Relaxed structures: Im-3m Li(100) on P63/mmc AuSn(10-10)

8 cells of Li(100) on 4 of AuSn(10-10), with [010] along [1-21-3]; the film is strained by +1.8% and −1.4% in the plane and −0.2% along its normal. The learned potential PET-MAD placed the film on the substrate, for up to three pairs of terminations. DFT then relaxed up to 6 Å on each side of the interface, with the rest of the substrate held and the rest of the film rigid, and the same atoms of each slab alone.

The interface (Au32Li56Sn32), relaxed in r2SCAN+rVV10:
120
Lattice="4.3343 5.5855 0 -8.6686 11.171 0 0 0 38.4" pbc="T T F"
Sn 0.019 1.395 6.796
Sn -4.315 6.981 6.796
Sn 0.019 6.981 6.796
Sn -4.315 12.566 6.796
Au -2.148 2.8 7.938
Au -2.15 5.575 7.946
Au 2.185 5.575 7.946
Au -6.482 8.386 7.938
Au -2.148 8.386 7.938
Au -6.484 11.161 7.946
Au -2.15 11.161 7.946
Au -6.482 13.971 7.938
Sn 0.018 4.188 9.052
Sn -4.316 9.774 9.052
Sn 0.018 9.774 9.052
Sn -4.316 15.359 9.052
Sn -2.167 6.983 10.434
Sn 2.168 6.983 10.434
Sn -6.501 12.568 10.434
Sn -2.167 12.568 10.434
Au 0 0 11.593
Au 0 2.793 11.593
Au -4.334 5.585 11.593
Au 0 5.585 11.593
Au -4.334 8.378 11.593
Au 0 8.378 11.593
Au -4.334 11.171 11.593
Au -4.334 13.964 11.593
Sn -2.167 4.189 12.844
Sn 2.167 4.189 12.844
Sn -6.501 9.775 12.844
Sn -2.167 9.775 12.844
Sn 0 1.396 14.095
Sn -4.334 6.982 14.095
Sn 0 6.982 14.095
Sn -4.334 12.567 14.095
Au -2.144 2.822 15.264
Au -2.165 5.584 15.263
Au 2.12 5.571 15.345
Au -6.488 8.412 15.296
Au -2.17 8.412 15.337
Au -6.457 11.174 15.306
Au 2.115 2.785 15.37
Au -2.186 11.189 15.405
Sn 0.005 9.803 16.603
Sn -4.345 15.34 16.564
Sn -0.032 4.23 16.732
Sn -4.324 9.639 16.765
Sn -2.161 6.888 17.703
Sn 2.239 7.139 17.703
Sn -6.525 12.556 17.815
Sn -2.019 12.765 17.778
Au -4.165 11.398 18.832
Au 4.258 5.598 18.873
Au 0.012 8.209 18.971
Au -4.27 5.608 19.096
Au -0.121 5.353 19.288
Sn 2.216 3.773 19.605
Au -4.543 8.585 19.563
Sn -2.017 9.608 20.306
Li -2.315 6.811 20.363
Li -6.47 11.593 20.412
Li -1.984 12.325 20.436
Li 2.049 6.612 20.491
Sn -2.269 4.005 20.576
Au -4.307 13.478 20.722
Au 0.107 2.074 20.786
Li -4.173 10.873 21.435
Li -4.396 16.037 21.493
Li -0.118 7.814 21.567
Li 0.359 4.496 21.77
Sn -6.214 9.006 21.864
Li -0.358 11.004 22.219
Li -6.361 13.844 22.322
Li -3.494 8.325 22.445
Li -1.552 5.923 23.04
Li -0.224 1.548 23.201
Li -3.754 13.073 23.18
Li 1.772 8.855 23.305
Li -6.214 11.025 23.488
Li 1.502 6.104 24.363
Li -5.61 7.971 24.512
Li -1.048 8.565 24.528
Li -3.538 10.571 24.699
Li -4.338 15.547 24.682
Li -0.282 3.809 24.959
Li -3.331 5.86 24.997
Li -6.385 13.064 25.134
Li -0.151 1.297 26.626
Li 2.016 4.089 26.626
Li -0.693 6.184 26.626
Li -3.402 8.278 26.626
Li 1.474 8.977 26.626
Li -6.111 10.373 26.626
Li -1.235 11.071 26.626
Li -3.944 13.166 26.626
Li -0.424 3.742 28.306
Li -3.133 5.837 28.306
Li 1.743 6.535 28.306
Li -5.842 7.931 28.306
Li -0.966 8.629 28.306
Li -3.675 10.724 28.306
Li -6.384 12.818 28.306
Li -4.217 15.611 28.306
Li -0.154 1.303 29.976
Li 2.013 4.096 29.976
Li -0.696 6.191 29.976
Li -3.405 8.285 29.976
Li 1.471 8.983 29.976
Li -6.114 10.38 29.976
Li -1.238 11.078 29.976
Li -3.947 13.172 29.976
Li -0.428 3.749 31.821
Li -3.137 5.844 31.821
Li 1.739 6.542 31.821
Li -5.846 7.938 31.821
Li -0.97 8.636 31.821
Li -3.679 10.731 31.821
Li -6.388 12.826 31.821
Li -4.221 15.618 31.821

The strained slab of Im-3m Li(100) alone (Li56), relaxed in r2SCAN+rVV10:
56
Lattice="4.3343 5.5855 0 -8.6686 11.171 0 0 0 24" pbc="T T F"
Li -0.428 3.696 6.587
Li -3.137 5.79 6.587
Li 1.739 6.488 6.587
Li -5.846 7.885 6.587
Li -0.97 8.583 6.587
Li -3.679 10.678 6.587
Li -6.388 12.772 6.587
Li -4.22 15.565 6.587
Li -0.156 1.251 8.448
Li 2.011 4.044 8.448
Li -0.698 6.138 8.448
Li -3.407 8.233 8.448
Li 1.469 8.931 8.448
Li -6.116 10.327 8.448
Li -1.24 11.026 8.448
Li -3.949 13.12 8.448
Li -0.426 3.693 10.203
Li -3.135 5.788 10.203
Li 1.741 6.486 10.203
Li -5.844 7.882 10.203
Li -0.968 8.581 10.203
Li -3.677 10.675 10.203
Li -6.386 12.77 10.203
Li -4.218 15.562 10.203
Li -0.154 1.248 12.001
Li 2.013 4.041 12.001
Li -0.696 6.135 12.001
Li -3.405 8.23 12.001
Li 1.471 8.928 12.001
Li -6.114 10.325 12.001
Li -1.238 11.023 12.001
Li -3.947 13.117 12.001
Li -0.427 3.693 13.682
Li -3.136 5.788 13.682
Li 1.74 6.486 13.682
Li -5.845 7.883 13.682
Li -0.969 8.581 13.682
Li -3.678 10.675 13.682
Li -6.387 12.77 13.682
Li -4.22 15.563 13.682
Li -0.157 1.255 15.351
Li 2.01 4.047 15.351
Li -0.699 6.142 15.351
Li -3.408 8.237 15.351
Li 1.468 8.935 15.351
Li -6.117 10.331 15.351
Li -1.241 11.029 15.351
Li -3.95 13.124 15.351
Li -0.431 3.701 17.197
Li -3.14 5.795 17.197
Li 1.736 6.493 17.197
Li -5.849 7.89 17.197
Li -0.973 8.588 17.197
Li -3.682 10.682 17.197
Li -6.391 12.777 17.197
Li -4.224 15.57 17.197
